Relaxed surfaces of CsSc4FeOsTe2 (Cmmm)

Miller indices refer to the conventional cell with roughly a = 9.3 Å, b = 8.9 Å, c = 11.6 Å. A slab's termination, or an adsorbate's site, needn't be the most stable one. Unless it was free, the lattice is the bulk crystal's, which may come from another functional.

A (001) slab (6 Cs, 6 Fe, 6 Os, 24 Sc and 12 Te atoms, net moment 4.8 μB), relaxed in r2SCAN:
54
Lattice="6.4663 0 0 -0.1157 6.4653 0 0 0 52.5365" pbc="T T F"
Cs 3.175 3.233 8.652
Te 3.233 0 10.557
Te -0.058 3.233 10.557
Sc 1.299 1.323 12.547
Sc 4.438 1.992 12.545
Sc 1.913 4.473 12.545
Sc 5.052 5.143 12.547
Os 3.233 0 14.208
Fe 5.709 0.744 14.209
Os -0.058 3.233 14.208
Fe 0.641 5.722 14.209
Sc 1.369 1.393 15.779
Sc 4.982 5.072 15.779
Sc 4.493 1.938 15.949
Sc 1.858 4.527 15.949
Te 3.233 0 17.883
Te -0.058 3.233 17.883
Cs 0 0 20.235
Cs 3.175 3.233 20.245
Te 3.233 0 22.605
Te -0.058 3.233 22.605
Sc 4.464 1.967 24.561
Sc 1.887 4.499 24.561
Sc 1.335 1.359 24.657
Sc 5.015 5.106 24.657
Os 3.233 0 26.268
Fe 5.708 0.745 26.268
Os -0.058 3.233 26.268
Fe 0.643 5.72 26.268
Sc 1.335 1.359 27.879
Sc 5.015 5.106 27.879
Sc 4.464 1.967 27.976
Sc 1.887 4.499 27.976
Te 3.233 0 29.932
Te -0.058 3.233 29.932
Cs 0 0 32.302
Cs 3.175 3.233 32.291
Te 3.233 0 34.654
Te -0.058 3.233 34.654
Sc 4.493 1.938 36.588
Sc 1.858 4.527 36.588
Sc 1.369 1.393 36.758
Sc 4.982 5.072 36.758
Os 3.233 0 38.329
Fe 5.709 0.744 38.328
Os -0.058 3.233 38.329
Fe 0.641 5.722 38.328
Sc 1.299 1.323 39.99
Sc 4.438 1.992 39.991
Sc 1.913 4.473 39.991
Sc 5.052 5.143 39.99
Te 3.233 0 41.98
Te -0.058 3.233 41.98
Cs 3.175 3.233 43.885

A (001) slab with Cs2 beyond the crystal's formula (10 Cs, 8 Fe, 8 Os, 32 Sc and 16 Te atoms), relaxed in r2SCAN:
74
Lattice="6.4663 0 0 0.2314 12.9306 0 0 0 40.4843" pbc="T T F"
Cs 0 0 8.538
Cs 3.259 3.586 8.703
Cs 3.439 9.344 8.703
Te 3.233 0 10.266
Te 6.476 3.26 10.505
Te 0.221 9.671 10.505
Te 3.349 6.465 10.974
Sc 1.989 1.882 12.382
Sc 4.709 11.049 12.382
Sc 5.11 1.271 12.505
Sc 1.588 11.659 12.505
Sc 1.361 5.035 12.708
Sc 5.337 7.896 12.708
Sc 4.52 4.303 12.789
Sc 2.178 8.628 12.789
Fe 0.757 0.75 14.134
Fe 5.94 12.18 14.134
Os 3.233 0 14.187
Os 0.064 3.236 14.25
Os 3.349 6.465 14.249
Os 6.633 9.695 14.25
Fe 5.827 5.716 14.349
Fe 0.871 7.215 14.349
Sc 5.167 1.437 15.733
Sc 2.053 2.112 15.745
Sc 4.645 10.818 15.745
Sc 1.53 11.494 15.733
Sc 1.517 5.193 15.95
Sc 5.18 7.738 15.95
Sc 4.588 4.608 16.121
Sc 2.11 8.322 16.121
Te 3.233 0 17.566
Te 0.112 3.202 17.866
Te 6.585 9.728 17.866
Te 3.349 6.465 18.156
Cs 0 0 20.126
Cs 3.291 3.233 20.242
Cs 3.407 9.698 20.242
Cs 0.116 6.465 20.358
Te 3.233 0 22.327
Te 6.47 3.263 22.618
Te 0.228 9.667 22.618
Te 3.349 6.465 22.919
Sc 1.994 1.857 24.363
Sc 4.704 11.074 24.363
Sc 5.065 1.272 24.534
Sc 1.633 11.658 24.534
Sc 4.529 4.353 24.74
Sc 2.169 8.578 24.74
Sc 1.415 5.028 24.751
Sc 5.283 7.902 24.751
Fe 0.755 0.75 26.135
Fe 5.943 12.181 26.135
Os 3.233 0 26.235
Os 6.518 3.229 26.235
Os 0.18 9.701 26.235
Os 3.349 6.465 26.297
Fe 5.825 5.715 26.35
Fe 0.873 7.216 26.35
Sc 2.063 2.163 27.694
Sc 4.635 10.768 27.694
Sc 5.222 1.43 27.776
Sc 1.476 11.5 27.776
Sc 1.472 5.194 27.98
Sc 5.225 7.737 27.98
Sc 4.593 4.583 28.102
Sc 2.105 8.347 28.102
Te 3.233 0 29.509
Te 0.106 3.206 29.979
Te 6.592 9.725 29.979
Te 3.349 6.465 30.219
Cs 3.324 2.879 31.781
Cs 3.374 10.052 31.781
Cs 0.116 6.465 31.946

A (001) slab (8 Cs, 8 Fe, 8 Os, 32 Sc and 16 Te atoms), relaxed in r2SCAN:
72
Lattice="6.4663 0 0 0.2314 12.9306 0 0 0 40.4843" pbc="T T F"
Cs 3.146 4.043 8.492
Cs 0.425 12.867 8.642
Te 6.393 3.63 10.072
Te 3.377 0.576 10.549
Te 0.612 9.881 10.908
Te 3.103 6.787 11.039
Sc 5.822 1.609 12.199
Sc 4.86 11.332 12.216
Sc 4.588 4.563 12.314
Sc 5.534 7.737 12.29
Sc 1.32 4.781 12.535
Sc 1.794 11.974 12.603
Sc 2.738 9.038 13.264
Sc 2.809 2.015 13.374
Os 6.583 9.614 13.886
Os 3.174 6.422 14.001
Fe 5.879 12.338 14.044
Fe 5.825 5.66 14.087
Fe 0.879 7.219 14.109
Os 6.394 3.133 14.166
Fe 0.675 0.831 14.378
Os 3.452 12.732 14.573
Sc 5.064 7.636 15.601
Sc 4.207 4.556 15.69
Sc 4.73 10.603 15.657
Sc 1.389 11.176 15.651
Sc 1.186 4.884 15.756
Sc 5.007 1.338 15.859
Sc 1.968 8.025 16.187
Sc 1.802 1.701 16.331
Te 3.412 12.53 17.687
Te 6.241 3.168 17.869
Te 6.454 9.438 17.876
Te 3.188 6.158 18.006
Cs 3.247 9.461 20.179
Cs 6.538 12.71 20.186
Cs 3.131 2.995 20.296
Cs 6.422 6.245 20.29
Te 3.304 12.623 22.474
Te 6.336 2.972 22.597
Te 6.357 9.631 22.607
Te 3.297 6.063 22.79
Sc 1.918 8.165 24.144
Sc 1.848 1.561 24.288
Sc 5.125 7.801 24.617
Sc 1.3 11.348 24.719
Sc 4.615 4.134 24.819
Sc 1.274 4.711 24.823
Sc 4.322 11.017 24.789
Sc 4.945 1.166 24.875
Os 3.337 6.265 25.902
Fe 0.792 7.294 26.098
Os 6.511 9.596 26.312
Fe 0.764 0.751 26.365
Fe 5.765 5.87 26.433
Fe 5.941 12.122 26.388
Os 3.289 12.885 26.477
Os 6.469 3.146 26.587
Sc 2.925 8.477 27.104
Sc 2.623 2.57 27.213
Sc 1.68 5.507 27.872
Sc 1.438 11.245 27.941
Sc 5.419 1.27 28.184
Sc 4.706 11.026 28.163
Sc 4.746 4.863 28.26
Sc 5.938 8.071 28.278
Te 2.991 0.319 29.438
Te 0.498 3.413 29.567
Te 3.494 7.038 29.927
Te 6.511 10.091 30.405
Cs 0.311 6.398 31.834
Cs 3.263 10.503 31.984

A (001) slab with Cs2 beyond the crystal's formula (6 Cs, 4 Fe, 4 Os, 16 Sc and 8 Te atoms), relaxed in r2SCAN:
38
Lattice="6.4663 0 0 -0.1157 6.4653 0 0 0 40.4843" pbc="T T F"
Cs 0 0 8.636
Cs 3.175 3.233 8.634
Te 3.233 0 10.516
Te -0.058 3.233 10.516
Sc 4.476 1.955 12.574
Sc 1.874 4.51 12.574
Sc 1.358 1.383 12.69
Sc 4.992 5.082 12.69
Os 3.233 0 14.26
Fe 5.707 0.746 14.266
Os -0.058 3.233 14.26
Fe 0.644 5.719 14.266
Sc 1.32 1.344 15.883
Sc 4.438 1.993 15.945
Sc 1.913 4.473 15.945
Sc 5.03 5.121 15.883
Te 3.233 0 17.891
Te -0.058 3.233 17.891
Cs 0 0 20.243
Cs 3.175 3.233 20.242
Te 3.233 0 22.593
Te -0.058 3.233 22.593
Sc 4.439 1.991 24.539
Sc 1.912 4.474 24.539
Sc 1.321 1.345 24.603
Sc 5.029 5.12 24.603
Os 3.233 0 26.225
Fe 5.707 0.746 26.219
Os -0.058 3.233 26.225
Fe 0.644 5.719 26.219
Sc 1.357 1.382 27.796
Sc 4.994 5.084 27.796
Sc 4.475 1.956 27.909
Sc 1.876 4.509 27.909
Te 3.233 0 29.968
Te -0.058 3.233 29.968
Cs 0 0 31.848
Cs 3.175 3.233 31.849
